Relaxed structures: InAs0.5625Sb0.4375/AlAs0.25Sb0.75 on GaSb(001)

Each layer is strained to the substrate's lattice, and an alloy is one quasirandom cell.

A superlattice of the two layers (Al24As21In24Sb27), relaxed in r2SCAN:
96
Lattice="8.6394 0 0 0 8.6394 0 0 0 37.2661" pbc="T T T"
In 0.074 0.098 0.743
In 0.025 4.23 0.793
In 4.308 4.324 0.919
In 4.228 8.625 0.88
As 2.106 0.031 2.412
Sb 6.516 0.02 2.446
As 2.124 4.292 2.402
As 6.524 4.279 2.401
In 2.068 6.477 3.883
In 2.15 2.166 3.98
In 6.599 6.369 4.016
In 6.481 2.249 4.112
As 0.045 2.177 5.579
As 4.266 2.181 5.573
As 0.064 6.46 5.586
Sb 4.285 6.465 5.58
In 0.077 0.003 7.1
In 0.091 4.315 7.125
In 4.23 0.109 7.202
In 4.214 4.218 7.228
As 2.12 0.038 8.79
Sb 6.507 0.046 8.811
As 2.117 4.281 8.793
Sb 6.506 4.279 8.815
In 2.151 6.466 10.27
In 2.077 2.175 10.389
In 6.463 6.484 10.491
In 6.597 2.161 10.615
As 0.085 2.198 12.134
Sb 4.27 2.184 12.139
Sb 4.239 6.443 12.133
Sb 0.058 6.456 12.12
In 0.112 0.104 13.704
In 0.015 4.23 13.826
In 4.187 8.633 13.829
In 4.318 4.312 13.942
As 2.106 0.032 15.417
Sb 6.509 0.02 15.356
As 2.127 4.288 15.42
As 6.522 4.277 15.438
In 2.067 6.477 16.893
In 2.147 2.162 16.988
In 6.592 6.418 16.993
In 6.484 2.197 17.086
As 4.278 2.147 18.587
As 0.035 2.153 18.596
As 0.048 6.488 18.593
Sb 4.291 6.486 18.589
Al 0.095 0.005 19.923
Al 0.033 4.321 19.858
Al 4.208 0.12 20.029
Al 4.292 4.194 19.97
As 2.113 0.041 21.429
Sb 6.509 0.031 21.42
Sb 6.52 4.287 21.426
Sb 2.121 4.3 21.479
Al 2.037 2.057 22.939
Al 6.483 6.484 22.925
Al 2.148 6.604 22.852
Al 6.615 2.153 23.014
As 0.023 2.137 24.437
Sb 4.309 2.141 24.384
Sb 4.298 6.5 24.443
Sb 0.015 6.497 24.456
Al 0 0.123 25.905
Al 0.017 4.192 25.88
Al 4.323 0.034 25.979
Al 4.305 4.287 25.95
Sb 2.142 0.06 27.486
Sb 6.5 0.06 27.488
Sb 2.143 4.257 27.486
Sb 6.498 4.261 27.485
Al 2.145 6.479 28.933
Al 6.496 6.495 28.954
Al 6.479 2.141 29.145
Al 2.16 2.157 29.129
As 0.015 2.136 30.478
As 4.304 2.136 30.479
Sb 0.015 6.5 30.496
Sb 4.307 6.499 30.487
Al 4.321 4.191 31.881
Al 8.638 4.201 31.865
Al 0.097 0.116 31.961
Al 4.219 0.128 31.975
As 2.146 0.076 33.416
Sb 6.489 0.063 33.425
Sb 2.15 4.277 33.4
Sb 6.491 4.258 33.429
Al 2.158 6.587 34.773
Al 2.077 2.088 34.935
Al 6.475 6.487 34.893
Al 6.587 2.153 35.059
As 0.048 2.166 36.381
Sb 4.296 2.157 36.435
Sb 0.034 6.482 36.368
Sb 4.279 6.477 36.383
